Relaxed structures from a DFT study of an adlayer of atomic Al on Rh(211)

They can include metastable forms and reference structures, such as a clean host or a free molecule. Learned potentials proposed many of the starting structures, and made any amorphous part.

A slab (Al14Rh72), relaxed in rev-vdW-DF2 with the first 36 atoms held:
86
Lattice="10.4379 0 0 -2.0876 10.227 0 0 0 25" pbc="T T F"
Rh 9.394 0.852 6
Rh 7.307 2.557 6
Rh 5.219 4.261 6
Rh 3.131 5.966 6
Rh 1.044 7.67 6
Rh -1.044 9.375 6
Rh 3.479 0 6.778
Rh 1.392 1.704 6.778
Rh -0.696 3.409 6.778
Rh 7.654 5.114 6.778
Rh 5.567 6.818 6.778
Rh 3.479 8.523 6.778
Rh 5.915 0.852 7.556
Rh 3.827 2.557 7.556
Rh 1.74 4.261 7.556
Rh -0.348 5.966 7.556
Rh 8.002 7.67 7.556
Rh 5.915 9.375 7.556
Rh 0 0 8.334
Rh 8.35 1.704 8.334
Rh 6.263 3.409 8.334
Rh 4.175 5.114 8.334
Rh 2.088 6.818 8.334
Rh 0 8.523 8.334
Rh 2.436 0.852 9.112
Rh 0.348 2.557 9.112
Rh 8.698 4.261 9.112
Rh 6.611 5.966 9.112
Rh 4.523 7.67 9.112
Rh 2.436 9.375 9.112
Rh 6.959 0 9.89
Rh 4.871 1.704 9.89
Rh 2.783 3.409 9.89
Rh 0.696 5.114 9.89
Rh -1.392 6.818 9.89
Rh 6.959 8.523 9.89
Rh 9.384 0.841 10.603
Rh 7.297 2.545 10.604
Rh 5.21 4.249 10.603
Rh 3.122 5.951 10.606
Rh 1.033 7.657 10.598
Rh -1.057 9.362 10.606
Rh 1.386 1.698 11.416
Rh 9.741 3.403 11.417
Rh 7.649 5.111 11.417
Rh 5.561 6.811 11.416
Rh 3.472 8.512 11.41
Rh 1.383 10.217 11.41
Rh 5.911 0.847 12.229
Rh 3.835 2.549 12.218
Rh -0.349 5.964 12.219
Rh 5.906 9.381 12.218
Rh 1.74 4.257 12.262
Rh 7.998 7.67 12.262
Rh 10.432 0.014 12.937
Rh 8.358 1.725 12.945
Rh 6.281 3.42 12.945
Rh 4.19 5.11 12.937
Rh 2.086 6.827 12.933
Rh 0.009 8.523 12.933
Rh 2.422 0.835 13.813
Rh 0.321 2.522 13.824
Rh 8.688 4.249 13.812
Rh 6.583 5.932 13.824
Rh 4.509 7.654 13.813
Rh 2.41 9.343 13.817
Rh 6.976 0.026 14.583
Rh 4.893 1.727 14.583
Rh 2.818 3.431 14.684
Rh 0.729 5.158 14.7
Rh -1.354 6.859 14.7
Rh 6.973 8.561 14.684
Al 9.292 0.757 15.137
Al 5.146 4.142 15.137
Al 3.099 5.92 15.054
Al 0.985 7.598 15.12
Al -1.082 9.333 15.054
Al 7.204 2.431 15.164
Al 3.635 0.153 16.004
Al 1.449 1.697 15.994
Al -0.699 3.427 15.97
Al 7.672 5.114 15.97
Al 5.548 6.873 15.994
Al 3.598 8.706 16.004
Al 1.731 4.24 16.751
Al 7.983 7.658 16.751

A slab (Al14Rh72), relaxed in rev-vdW-DF2 with the first 36 atoms held:
86
Lattice="10.4379 0 0 -2.0876 10.227 0 0 0 25" pbc="T T F"
Rh 9.394 0.852 6
Rh 7.307 2.557 6
Rh 5.219 4.261 6
Rh 3.131 5.966 6
Rh 1.044 7.67 6
Rh -1.044 9.375 6
Rh 3.479 0 6.778
Rh 1.392 1.704 6.778
Rh -0.696 3.409 6.778
Rh 7.654 5.114 6.778
Rh 5.567 6.818 6.778
Rh 3.479 8.523 6.778
Rh 5.915 0.852 7.556
Rh 3.827 2.557 7.556
Rh 1.74 4.261 7.556
Rh -0.348 5.966 7.556
Rh 8.002 7.67 7.556
Rh 5.915 9.375 7.556
Rh 0 0 8.334
Rh 8.35 1.704 8.334
Rh 6.263 3.409 8.334
Rh 4.175 5.114 8.334
Rh 2.088 6.818 8.334
Rh 0 8.523 8.334
Rh 2.436 0.852 9.112
Rh 0.348 2.557 9.112
Rh 8.698 4.261 9.112
Rh 6.611 5.966 9.112
Rh 4.523 7.67 9.112
Rh 2.436 9.375 9.112
Rh 6.959 0 9.89
Rh 4.871 1.704 9.89
Rh 2.783 3.409 9.89
Rh 0.696 5.114 9.89
Rh -1.392 6.818 9.89
Rh 6.959 8.523 9.89
Rh 9.385 0.839 10.601
Rh 7.295 2.545 10.601
Rh 5.209 4.249 10.607
Rh 3.122 5.952 10.601
Rh 1.033 7.659 10.601
Rh -1.054 9.362 10.607
Rh 1.389 1.696 11.418
Rh 9.737 3.402 11.409
Rh 7.646 5.109 11.418
Rh 5.564 6.809 11.418
Rh 3.474 8.516 11.409
Rh 1.384 10.222 11.418
Rh 5.919 0.845 12.225
Rh 1.732 4.264 12.225
Rh -0.344 5.958 12.225
Rh 5.907 9.377 12.225
Rh 3.827 2.556 12.255
Rh 8.002 7.669 12.255
Rh 10.432 0.014 12.937
Rh 8.364 1.721 12.941
Rh 6.277 3.406 12.937
Rh 4.17 5.127 12.937
Rh 2.101 6.834 12.941
Rh 0.015 8.52 12.937
Rh 2.413 0.825 13.825
Rh 0.329 2.535 13.814
Rh 8.681 4.238 13.814
Rh 6.588 5.938 13.825
Rh 4.504 7.649 13.814
Rh 2.418 9.351 13.814
Rh 6.988 0.036 14.591
Rh 0.725 5.149 14.591
Rh 4.902 1.729 14.688
Rh 2.802 3.445 14.688
Rh -1.36 6.843 14.688
Rh 6.977 8.558 14.688
Al 9.303 0.763 15.141
Al 7.237 2.45 15.141
Al 5.176 4.208 15.051
Al 3.04 5.877 15.141
Al 0.975 7.563 15.141
Al -1.087 9.322 15.051
Al 1.373 1.75 15.993
Al -0.562 3.574 15.987
Al 7.703 5.105 15.993
Al 5.549 6.864 15.993
Al 3.613 8.687 15.987
Al 1.44 10.218 15.993
Al 3.81 2.536 16.748
Al 7.985 7.649 16.748

A slab (Al14Rh72), relaxed in rev-vdW-DF2 with the first 36 atoms held:
86
Lattice="10.4379 0 0 -2.0876 10.227 0 0 0 25" pbc="T T F"
Rh 9.394 0.852 6
Rh 7.307 2.557 6
Rh 5.219 4.261 6
Rh 3.131 5.966 6
Rh 1.044 7.67 6
Rh -1.044 9.375 6
Rh 3.479 0 6.778
Rh 1.392 1.704 6.778
Rh -0.696 3.409 6.778
Rh 7.654 5.114 6.778
Rh 5.567 6.818 6.778
Rh 3.479 8.523 6.778
Rh 5.915 0.852 7.556
Rh 3.827 2.557 7.556
Rh 1.74 4.261 7.556
Rh -0.348 5.966 7.556
Rh 8.002 7.67 7.556
Rh 5.915 9.375 7.556
Rh 0 0 8.334
Rh 8.35 1.704 8.334
Rh 6.263 3.409 8.334
Rh 4.175 5.114 8.334
Rh 2.088 6.818 8.334
Rh 0 8.523 8.334
Rh 2.436 0.852 9.112
Rh 0.348 2.557 9.112
Rh 8.698 4.261 9.112
Rh 6.611 5.966 9.112
Rh 4.523 7.67 9.112
Rh 2.436 9.375 9.112
Rh 6.959 0 9.89
Rh 4.871 1.704 9.89
Rh 2.783 3.409 9.89
Rh 0.696 5.114 9.89
Rh -1.392 6.818 9.89
Rh 6.959 8.523 9.89
Rh 9.383 0.838 10.607
Rh 7.297 2.546 10.604
Rh 5.21 4.253 10.598
Rh 3.126 5.957 10.6
Rh 1.033 7.656 10.606
Rh -1.056 9.358 10.605
Rh 1.385 1.694 11.413
Rh 9.732 3.4 11.405
Rh 7.656 5.103 11.428
Rh 5.564 6.815 11.411
Rh 3.466 8.526 11.429
Rh 1.382 10.214 11.412
Rh 5.904 0.857 12.228
Rh 3.82 2.56 12.211
Rh 1.751 4.254 12.198
Rh -0.351 5.962 12.249
Rh 8.004 7.666 12.241
Rh 5.921 9.37 12.252
Rh 8.349 1.711 12.944
Rh 6.26 3.43 12.939
Rh 2.101 6.82 12.939
Rh -2.08 10.223 12.947
Rh 4.188 5.125 12.953
Rh 0.003 8.523 12.959
Rh 0.319 2.53 13.748
Rh 2.409 0.8 13.767
Rh 8.676 4.24 13.81
Rh 6.609 5.977 13.81
Rh 4.513 7.654 13.801
Rh 2.415 9.351 13.82
Rh 4.886 1.737 14.618
Rh 2.776 3.382 14.624
Rh 0.73 5.106 14.58
Rh 6.983 0.06 14.705
Rh -1.36 6.841 14.783
Rh 7.022 8.618 14.76
Al 9.428 0.885 15.093
Al 7.254 2.523 15.079
Al 5.102 4.149 15.139
Al 3.036 5.813 15.12
Al 0.982 7.583 15.091
Al -1.047 9.337 15.14
Al 7.591 5.052 15.942
Al 3.37 8.4 15.935
Al 5.598 6.846 15.952
Al 2.896 1.32 16.117
Al 0.75 3.063 16.113
Al 5.549 0.7 16.711
Al -0.409 5.498 16.657
Al 5.852 9.386 16.815

A slab (Al16Rh72), relaxed in rev-vdW-DF2 with the first 36 atoms held:
88
Lattice="10.4379 0 0 -2.0876 10.227 0 0 0 25" pbc="T T F"
Rh 9.394 0.852 6
Rh 7.307 2.557 6
Rh 5.219 4.261 6
Rh 3.131 5.966 6
Rh 1.044 7.67 6
Rh -1.044 9.375 6
Rh 3.479 0 6.778
Rh 1.392 1.704 6.778
Rh -0.696 3.409 6.778
Rh 7.654 5.114 6.778
Rh 5.567 6.818 6.778
Rh 3.479 8.523 6.778
Rh 5.915 0.852 7.556
Rh 3.827 2.557 7.556
Rh 1.74 4.261 7.556
Rh -0.348 5.966 7.556
Rh 8.002 7.67 7.556
Rh 5.915 9.375 7.556
Rh 0 0 8.334
Rh 8.35 1.704 8.334
Rh 6.263 3.409 8.334
Rh 4.175 5.114 8.334
Rh 2.088 6.818 8.334
Rh 0 8.523 8.334
Rh 2.436 0.852 9.112
Rh 0.348 2.557 9.112
Rh 8.698 4.261 9.112
Rh 6.611 5.966 9.112
Rh 4.523 7.67 9.112
Rh 2.436 9.375 9.112
Rh 6.959 0 9.89
Rh 4.871 1.704 9.89
Rh 2.783 3.409 9.89
Rh 0.696 5.114 9.89
Rh -1.392 6.818 9.89
Rh 6.959 8.523 9.89
Rh 9.386 0.838 10.599
Rh 7.296 2.544 10.597
Rh 5.209 4.248 10.597
Rh 3.119 5.955 10.599
Rh 1.032 7.657 10.597
Rh -1.054 9.361 10.597
Rh 1.386 1.698 11.42
Rh 9.739 3.402 11.416
Rh 7.646 5.104 11.42
Rh 5.561 6.813 11.416
Rh 3.474 8.516 11.42
Rh 1.39 10.224 11.414
Rh 5.908 0.85 12.237
Rh 3.827 2.55 12.237
Rh 1.73 4.265 12.248
Rh -0.352 5.967 12.232
Rh 8.005 7.667 12.232
Rh 5.921 9.366 12.248
Rh 8.351 1.707 12.917
Rh 6.263 3.409 12.931
Rh 4.178 5.115 12.917
Rh 2.079 6.831 12.938
Rh 0.012 8.537 12.936
Rh -2.073 10.221 12.938
Rh 2.423 0.825 13.809
Rh 0.333 2.528 13.811
Rh 8.69 4.244 13.818
Rh 6.596 5.954 13.818
Rh 4.498 7.65 13.811
Rh 2.411 9.357 13.809
Rh -1.371 6.843 14.578
Rh 6.97 0.034 14.688
Rh 2.815 3.427 14.688
Rh 0.723 5.124 14.774
Rh 6.964 8.551 14.774
Rh 4.911 1.754 14.867
Al 9.345 0.782 15.035
Al 7.28 2.514 15.045
Al 5.183 4.227 15.045
Al 3.072 5.903 15.035
Al 0.929 7.553 15.13
Al -1.136 9.239 15.13
Al 1.372 1.66 15.974
Al 9.735 3.425 16.02
Al 7.81 5.304 16.001
Al 5.584 6.815 16.02
Al 3.439 8.494 15.974
Al 1.349 10.175 15.997
Al 1.72 4.254 16.888
Al 5.912 9.354 16.888
Al 5.942 0.809 16.984
Al 3.78 2.575 16.984

A slab (Al16Rh72), relaxed in rev-vdW-DF2 with the first 36 atoms held:
88
Lattice="10.4379 0 0 -2.0876 10.227 0 0 0 25" pbc="T T F"
Rh 9.394 0.852 6
Rh 7.307 2.557 6
Rh 5.219 4.261 6
Rh 3.131 5.966 6
Rh 1.044 7.67 6
Rh -1.044 9.375 6
Rh 3.479 0 6.778
Rh 1.392 1.704 6.778
Rh -0.696 3.409 6.778
Rh 7.654 5.114 6.778
Rh 5.567 6.818 6.778
Rh 3.479 8.523 6.778
Rh 5.915 0.852 7.556
Rh 3.827 2.557 7.556
Rh 1.74 4.261 7.556
Rh -0.348 5.966 7.556
Rh 8.002 7.67 7.556
Rh 5.915 9.375 7.556
Rh 0 0 8.334
Rh 8.35 1.704 8.334
Rh 6.263 3.409 8.334
Rh 4.175 5.114 8.334
Rh 2.088 6.818 8.334
Rh 0 8.523 8.334
Rh 2.436 0.852 9.112
Rh 0.348 2.557 9.112
Rh 8.698 4.261 9.112
Rh 6.611 5.966 9.112
Rh 4.523 7.67 9.112
Rh 2.436 9.375 9.112
Rh 6.959 0 9.89
Rh 4.871 1.704 9.89
Rh 2.783 3.409 9.89
Rh 0.696 5.114 9.89
Rh -1.392 6.818 9.89
Rh 6.959 8.523 9.89
Rh 9.382 0.843 10.598
Rh 7.294 2.541 10.595
Rh 5.212 4.248 10.598
Rh 3.119 5.957 10.598
Rh 1.031 7.655 10.595
Rh -1.05 9.361 10.598
Rh 1.388 1.7 11.417
Rh 9.733 3.406 11.418
Rh 7.653 5.104 11.418
Rh 5.563 6.813 11.416
Rh 3.471 8.52 11.418
Rh 1.391 10.218 11.418
Rh 5.913 0.849 12.249
Rh 3.838 2.548 12.236
Rh 1.729 4.27 12.236
Rh -0.35 5.963 12.249
Rh 8.013 7.661 12.236
Rh 5.904 9.383 12.236
Rh 0 0 12.911
Rh 8.346 1.722 12.937
Rh 6.28 3.408 12.937
Rh 4.176 5.114 12.911
Rh 2.084 6.835 12.937
Rh 0.018 8.522 12.937
Rh 2.421 0.825 13.802
Rh 0.324 2.538 13.802
Rh 8.686 4.246 13.84
Rh 6.597 5.939 13.802
Rh 4.5 7.651 13.802
Rh 2.423 9.36 13.84
Rh 2.788 3.414 14.62
Rh 6.963 8.528 14.619
Rh 6.997 0.037 14.768
Rh 4.9 1.749 14.768
Rh 0.734 5.151 14.768
Rh -1.363 6.863 14.768
Al 9.341 0.785 15.035
Al 5.163 4.196 15.035
Al 3.079 5.898 15.035
Al -1.099 9.309 15.035
Al 7.234 2.468 15.139
Al 0.971 7.581 15.139
Al 3.511 0.033 16.006
Al 1.347 1.649 15.975
Al -0.67 3.446 16.006
Al 7.686 5.146 16.006
Al 5.522 6.763 15.975
Al 3.505 8.559 16.006
Al 3.797 2.563 16.863
Al 1.752 4.233 16.863
Al 7.972 7.677 16.863
Al 5.927 9.346 16.863

A slab (Al16Rh72), relaxed in rev-vdW-DF2 with the first 36 atoms held:
88
Lattice="10.4379 0 0 -2.0876 10.227 0 0 0 25" pbc="T T F"
Rh 9.394 0.852 6
Rh 7.307 2.557 6
Rh 5.219 4.261 6
Rh 3.131 5.966 6
Rh 1.044 7.67 6
Rh -1.044 9.375 6
Rh 3.479 0 6.778
Rh 1.392 1.704 6.778
Rh -0.696 3.409 6.778
Rh 7.654 5.114 6.778
Rh 5.567 6.818 6.778
Rh 3.479 8.523 6.778
Rh 5.915 0.852 7.556
Rh 3.827 2.557 7.556
Rh 1.74 4.261 7.556
Rh -0.348 5.966 7.556
Rh 8.002 7.67 7.556
Rh 5.915 9.375 7.556
Rh 0 0 8.334
Rh 8.35 1.704 8.334
Rh 6.263 3.409 8.334
Rh 4.175 5.114 8.334
Rh 2.088 6.818 8.334
Rh 0 8.523 8.334
Rh 2.436 0.852 9.112
Rh 0.348 2.557 9.112
Rh 8.698 4.261 9.112
Rh 6.611 5.966 9.112
Rh 4.523 7.67 9.112
Rh 2.436 9.375 9.112
Rh 6.959 0 9.89
Rh 4.871 1.704 9.89
Rh 2.783 3.409 9.89
Rh 0.696 5.114 9.89
Rh -1.392 6.818 9.89
Rh 6.959 8.523 9.89
Rh 9.386 0.843 10.596
Rh 7.294 2.544 10.599
Rh 5.209 4.248 10.592
Rh 3.12 5.952 10.6
Rh 1.033 7.658 10.592
Rh -1.054 9.36 10.599
Rh 1.389 1.698 11.418
Rh 9.736 3.405 11.418
Rh 7.647 5.109 11.418
Rh 5.564 6.811 11.416
Rh 3.473 8.518 11.415
Rh 1.388 10.219 11.418
Rh 3.831 2.552 12.225
Rh -0.353 5.968 12.225
Rh 5.914 9.373 12.216
Rh 5.906 0.85 12.259
Rh 1.739 4.26 12.258
Rh 8.002 7.661 12.259
Rh 0.006 0.002 12.919
Rh 8.351 1.711 12.919
Rh 6.262 3.421 12.934
Rh 4.186 5.109 12.925
Rh 2.081 6.828 12.925
Rh 0.012 8.524 12.934
Rh 2.439 0.837 13.822
Rh 0.326 2.53 13.808
Rh 8.683 4.262 13.822
Rh 6.579 5.935 13.818
Rh 4.505 7.648 13.797
Rh 2.412 9.338 13.817
Rh 6.992 0.019 14.71
Rh 2.808 3.424 14.69
Rh 0.706 5.14 14.69
Rh 6.97 8.559 14.71
Rh 4.918 1.727 14.766
Rh -1.379 6.869 14.766
Al 9.351 0.799 15.034
Al 7.26 2.51 15.043
Al 3.071 5.891 15.027
Al -1.08 9.32 15.043
Al 5.128 4.156 15.115
Al 0.959 7.561 15.115
Al 3.514 0.023 16.005
Al 1.429 1.71 15.987
Al -0.698 3.446 15.987
Al 7.671 5.153 16.005
Al 5.527 6.787 15.986
Al 3.457 8.477 15.985
Al 1.729 4.247 16.763
Al 5.926 0.861 16.893
Al 8.009 7.682 16.893
Al 5.901 9.358 16.956

A slab (Al16Rh72), relaxed in rev-vdW-DF2 with the first 36 atoms held:
88
Lattice="10.4379 0 0 -2.0876 10.227 0 0 0 25" pbc="T T F"
Rh 9.394 0.852 6
Rh 7.307 2.557 6
Rh 5.219 4.261 6
Rh 3.131 5.966 6
Rh 1.044 7.67 6
Rh -1.044 9.375 6
Rh 3.479 0 6.778
Rh 1.392 1.704 6.778
Rh -0.696 3.409 6.778
Rh 7.654 5.114 6.778
Rh 5.567 6.818 6.778
Rh 3.479 8.523 6.778
Rh 5.915 0.852 7.556
Rh 3.827 2.557 7.556
Rh 1.74 4.261 7.556
Rh -0.348 5.966 7.556
Rh 8.002 7.67 7.556
Rh 5.915 9.375 7.556
Rh 0 0 8.334
Rh 8.35 1.704 8.334
Rh 6.263 3.409 8.334
Rh 4.175 5.114 8.334
Rh 2.088 6.818 8.334
Rh 0 8.523 8.334
Rh 2.436 0.852 9.112
Rh 0.348 2.557 9.112
Rh 8.698 4.261 9.112
Rh 6.611 5.966 9.112
Rh 4.523 7.67 9.112
Rh 2.436 9.375 9.112
Rh 6.959 0 9.89
Rh 4.871 1.704 9.89
Rh 2.783 3.409 9.89
Rh 0.696 5.114 9.89
Rh -1.392 6.818 9.89
Rh 6.959 8.523 9.89
Rh 9.383 0.839 10.601
Rh 7.295 2.542 10.604
Rh 5.208 4.248 10.601
Rh 3.124 5.953 10.597
Rh 1.037 7.661 10.588
Rh -1.055 9.365 10.597
Rh 1.379 1.703 11.43
Rh 9.737 3.399 11.414
Rh 7.645 5.107 11.414
Rh 5.568 6.805 11.43
Rh 3.477 8.52 11.412
Rh 1.39 10.224 11.412
Rh 5.913 0.85 12.241
Rh 3.826 2.552 12.243
Rh 1.733 4.259 12.244
Rh -0.344 5.971 12.196
Rh 8.002 7.663 12.243
Rh 5.91 9.373 12.243
Rh 8.353 1.71 12.942
Rh 6.268 3.413 12.941
Rh 4.171 5.111 12.932
Rh 2.09 6.833 12.928
Rh 0.015 8.528 12.929
Rh 8.348 10.223 12.932
Rh 2.429 0.83 13.798
Rh 0.329 2.527 13.814
Rh 8.681 4.241 13.751
Rh 6.585 5.941 13.814
Rh 4.502 7.659 13.798
Rh 2.427 9.364 13.804
Rh 0.693 5.13 14.633
Rh -1.377 6.822 14.637
Rh 7.002 0.073 14.795
Rh 4.933 1.76 14.783
Rh 2.779 3.403 14.825
Rh 6.955 8.519 14.81
Al 3.03 5.866 15.047
Al -1.12 9.258 15.047
Al 9.361 0.794 15.055
Al 7.344 2.604 15.089
Al 5.167 4.216 15.055
Al 0.945 7.549 15.105
Al 1.3 1.577 15.967
Al 5.463 6.701 15.963
Al 3.437 8.479 15.97
Al 1.36 10.175 15.969
Al 9.078 4.736 16.123
Al 1.284 4.119 16.75
Al 7.954 7.215 16.754
Al 5.932 0.876 16.978
Al 3.765 2.515 16.958
Al 5.897 9.296 16.956

A slab (Al18Rh72), relaxed in rev-vdW-DF2 with the first 36 atoms held:
90
Lattice="10.4379 0 0 -2.0876 10.227 0 0 0 25" pbc="T T F"
Rh 9.394 0.852 6
Rh 7.307 2.557 6
Rh 5.219 4.261 6
Rh 3.131 5.966 6
Rh 1.044 7.67 6
Rh -1.044 9.375 6
Rh 3.479 0 6.778
Rh 1.392 1.704 6.778
Rh -0.696 3.409 6.778
Rh 7.654 5.114 6.778
Rh 5.567 6.818 6.778
Rh 3.479 8.523 6.778
Rh 5.915 0.852 7.556
Rh 3.827 2.557 7.556
Rh 1.74 4.261 7.556
Rh -0.348 5.966 7.556
Rh 8.002 7.67 7.556
Rh 5.915 9.375 7.556
Rh 0 0 8.334
Rh 8.35 1.704 8.334
Rh 6.263 3.409 8.334
Rh 4.175 5.114 8.334
Rh 2.088 6.818 8.334
Rh 0 8.523 8.334
Rh 2.436 0.852 9.112
Rh 0.348 2.557 9.112
Rh 8.698 4.261 9.112
Rh 6.611 5.966 9.112
Rh 4.523 7.67 9.112
Rh 2.436 9.375 9.112
Rh 6.959 0 9.89
Rh 4.871 1.704 9.89
Rh 2.783 3.409 9.89
Rh 0.696 5.114 9.89
Rh -1.392 6.818 9.89
Rh 6.959 8.523 9.89
Rh 9.383 0.839 10.591
Rh 7.296 2.543 10.591
Rh 5.208 4.248 10.591
Rh 3.121 5.952 10.591
Rh 1.033 7.657 10.591
Rh -1.055 9.361 10.591
Rh 1.388 1.7 11.422
Rh 9.739 3.405 11.422
Rh 7.651 5.109 11.422
Rh 5.563 6.814 11.422
Rh 3.476 8.518 11.422
Rh 1.388 10.223 11.422
Rh 5.912 0.848 12.245
Rh 3.824 2.553 12.245
Rh 1.737 4.258 12.245
Rh -0.351 5.962 12.245
Rh 7.999 7.666 12.245
Rh 5.912 9.371 12.245
Rh 0 0 12.916
Rh 8.35 1.704 12.916
Rh 6.263 3.409 12.916
Rh 4.175 5.113 12.916
Rh 2.088 6.818 12.916
Rh 0 8.523 12.916
Rh 2.421 0.834 13.812
Rh 0.333 2.538 13.812
Rh 8.683 4.242 13.812
Rh 6.596 5.947 13.812
Rh 4.508 7.652 13.812
Rh 2.421 9.357 13.812
Rh 6.971 0.014 14.82
Rh 4.883 1.72 14.821
Rh 2.796 3.424 14.821
Rh 0.708 5.129 14.821
Rh -1.38 6.832 14.819
Rh 6.971 8.537 14.821
Al 9.332 0.776 15.016
Al 7.245 2.481 15.015
Al 5.157 4.185 15.016
Al 3.069 5.89 15.016
Al 0.982 7.594 15.017
Al -1.106 9.299 15.016
Al 1.352 1.657 16.011
Al 9.702 3.361 16.011
Al 7.616 5.066 16.011
Al 5.528 6.77 16.011
Al 3.441 8.474 16.011
Al 1.352 10.178 16.011
Al 5.909 0.844 17.026
Al 3.82 2.548 17.026
Al 1.733 4.254 17.026
Al -0.355 5.958 17.027
Al 7.997 7.664 17.027
Al 5.909 9.367 17.027

A slab (Al18Rh72), relaxed in rev-vdW-DF2 with the first 36 atoms held:
90
Lattice="10.4379 0 0 -2.0876 10.227 0 0 0 25" pbc="T T F"
Rh 9.394 0.852 6
Rh 7.307 2.557 6
Rh 5.219 4.261 6
Rh 3.131 5.966 6
Rh 1.044 7.67 6
Rh -1.044 9.375 6
Rh 3.479 0 6.778
Rh 1.392 1.704 6.778
Rh -0.696 3.409 6.778
Rh 7.654 5.114 6.778
Rh 5.567 6.818 6.778
Rh 3.479 8.523 6.778
Rh 5.915 0.852 7.556
Rh 3.827 2.557 7.556
Rh 1.74 4.261 7.556
Rh -0.348 5.966 7.556
Rh 8.002 7.67 7.556
Rh 5.915 9.375 7.556
Rh 0 0 8.334
Rh 8.35 1.704 8.334
Rh 6.263 3.409 8.334
Rh 4.175 5.114 8.334
Rh 2.088 6.818 8.334
Rh 0 8.523 8.334
Rh 2.436 0.852 9.112
Rh 0.348 2.557 9.112
Rh 8.698 4.261 9.112
Rh 6.611 5.966 9.112
Rh 4.523 7.67 9.112
Rh 2.436 9.375 9.112
Rh 6.959 0 9.89
Rh 4.871 1.704 9.89
Rh 2.783 3.409 9.89
Rh 0.696 5.114 9.89
Rh -1.392 6.818 9.89
Rh 6.959 8.523 9.89
Rh 9.383 0.839 10.606
Rh 7.296 2.544 10.606
Rh 5.208 4.248 10.606
Rh 3.121 5.953 10.606
Rh 1.033 7.657 10.606
Rh -1.054 9.362 10.606
Rh 1.385 1.697 11.417
Rh 9.736 3.401 11.417
Rh 7.648 5.106 11.417
Rh 5.561 6.81 11.417
Rh 3.473 8.515 11.417
Rh 1.385 10.219 11.417
Rh 5.913 0.85 12.233
Rh 3.826 2.555 12.233
Rh 1.738 4.259 12.233
Rh -0.35 5.964 12.233
Rh 8.001 7.668 12.233
Rh 5.913 9.373 12.233
Rh 0.002 0.002 12.956
Rh 8.352 1.707 12.956
Rh 6.265 3.411 12.956
Rh 4.177 5.116 12.956
Rh 2.089 6.82 12.956
Rh 0.002 8.525 12.956
Rh 2.416 0.828 13.767
Rh 0.328 2.532 13.767
Rh 8.678 4.237 13.767
Rh 6.591 5.941 13.767
Rh 4.503 7.646 13.767
Rh 2.416 9.35 13.767
Rh 6.988 0.036 14.681
Rh 4.9 1.74 14.681
Rh 2.813 3.445 14.681
Rh 0.725 5.149 14.681
Rh -1.362 6.854 14.681
Rh 6.988 8.558 14.681
Al 9.394 0.853 15.125
Al 7.307 2.557 15.125
Al 5.219 4.261 15.125
Al 3.132 5.966 15.125
Al 1.044 7.671 15.125
Al -1.044 9.375 15.125
Al 2.804 1.304 16.147
Al 0.717 3.009 16.147
Al 9.067 4.713 16.147
Al 6.979 6.418 16.147
Al 4.892 8.122 16.147
Al 2.804 9.827 16.147
Al 7.369 0.503 17.269
Al 5.282 2.208 17.269
Al 3.194 3.913 17.269
Al 1.106 5.617 17.269
Al -0.981 7.322 17.269
Al 7.37 9.026 17.269

A slab (Rh72), relaxed in rev-vdW-DF2 with the first 36 atoms held:
72
Lattice="10.4379 0 0 -2.0876 10.227 0 0 0 25" pbc="T T F"
Rh 9.394 0.852 6
Rh 7.307 2.557 6
Rh 5.219 4.261 6
Rh 3.131 5.966 6
Rh 1.044 7.67 6
Rh -1.044 9.375 6
Rh 3.479 0 6.778
Rh 1.392 1.704 6.778
Rh -0.696 3.409 6.778
Rh 7.654 5.114 6.778
Rh 5.567 6.818 6.778
Rh 3.479 8.523 6.778
Rh 5.915 0.852 7.556
Rh 3.827 2.557 7.556
Rh 1.74 4.261 7.556
Rh -0.348 5.966 7.556
Rh 8.002 7.67 7.556
Rh 5.915 9.375 7.556
Rh 0 0 8.334
Rh 8.35 1.704 8.334
Rh 6.263 3.409 8.334
Rh 4.175 5.114 8.334
Rh 2.088 6.818 8.334
Rh 0 8.523 8.334
Rh 2.436 0.852 9.112
Rh 0.348 2.557 9.112
Rh 8.698 4.261 9.112
Rh 6.611 5.966 9.112
Rh 4.523 7.67 9.112
Rh 2.436 9.375 9.112
Rh 6.959 0 9.89
Rh 4.871 1.704 9.89
Rh 2.783 3.409 9.89
Rh 0.696 5.114 9.89
Rh -1.392 6.818 9.89
Rh 6.959 8.523 9.89
Rh 9.383 0.838 10.656
Rh 7.296 2.543 10.656
Rh 5.207 4.247 10.656
Rh 3.12 5.952 10.656
Rh 1.032 7.657 10.656
Rh -1.055 9.361 10.656
Rh 1.372 1.68 11.394
Rh 9.722 3.385 11.393
Rh 7.634 5.089 11.393
Rh 5.547 6.793 11.393
Rh 3.46 8.498 11.393
Rh 1.372 10.202 11.394
Rh 5.912 0.849 12.175
Rh 3.825 2.554 12.175
Rh 1.737 4.258 12.175
Rh -0.351 5.964 12.176
Rh 7.999 7.667 12.178
Rh 5.914 9.371 12.176
Rh 8.349 1.701 13.04
Rh 6.261 3.405 13.04
Rh 4.172 5.111 13.04
Rh 2.085 6.816 13.04
Rh -0.002 8.52 13.037
Rh 8.348 10.224 13.037
Rh 2.427 0.842 13.693
Rh 0.339 2.545 13.692
Rh 8.689 4.25 13.691
Rh 6.601 5.954 13.69
Rh 4.514 7.659 13.691
Rh 2.426 9.364 13.692
Rh 4.835 1.659 14.411
Rh 2.746 3.365 14.411
Rh 0.659 5.068 14.411
Rh 9.009 6.771 14.413
Rh 6.92 8.477 14.413
Rh 4.834 10.182 14.411
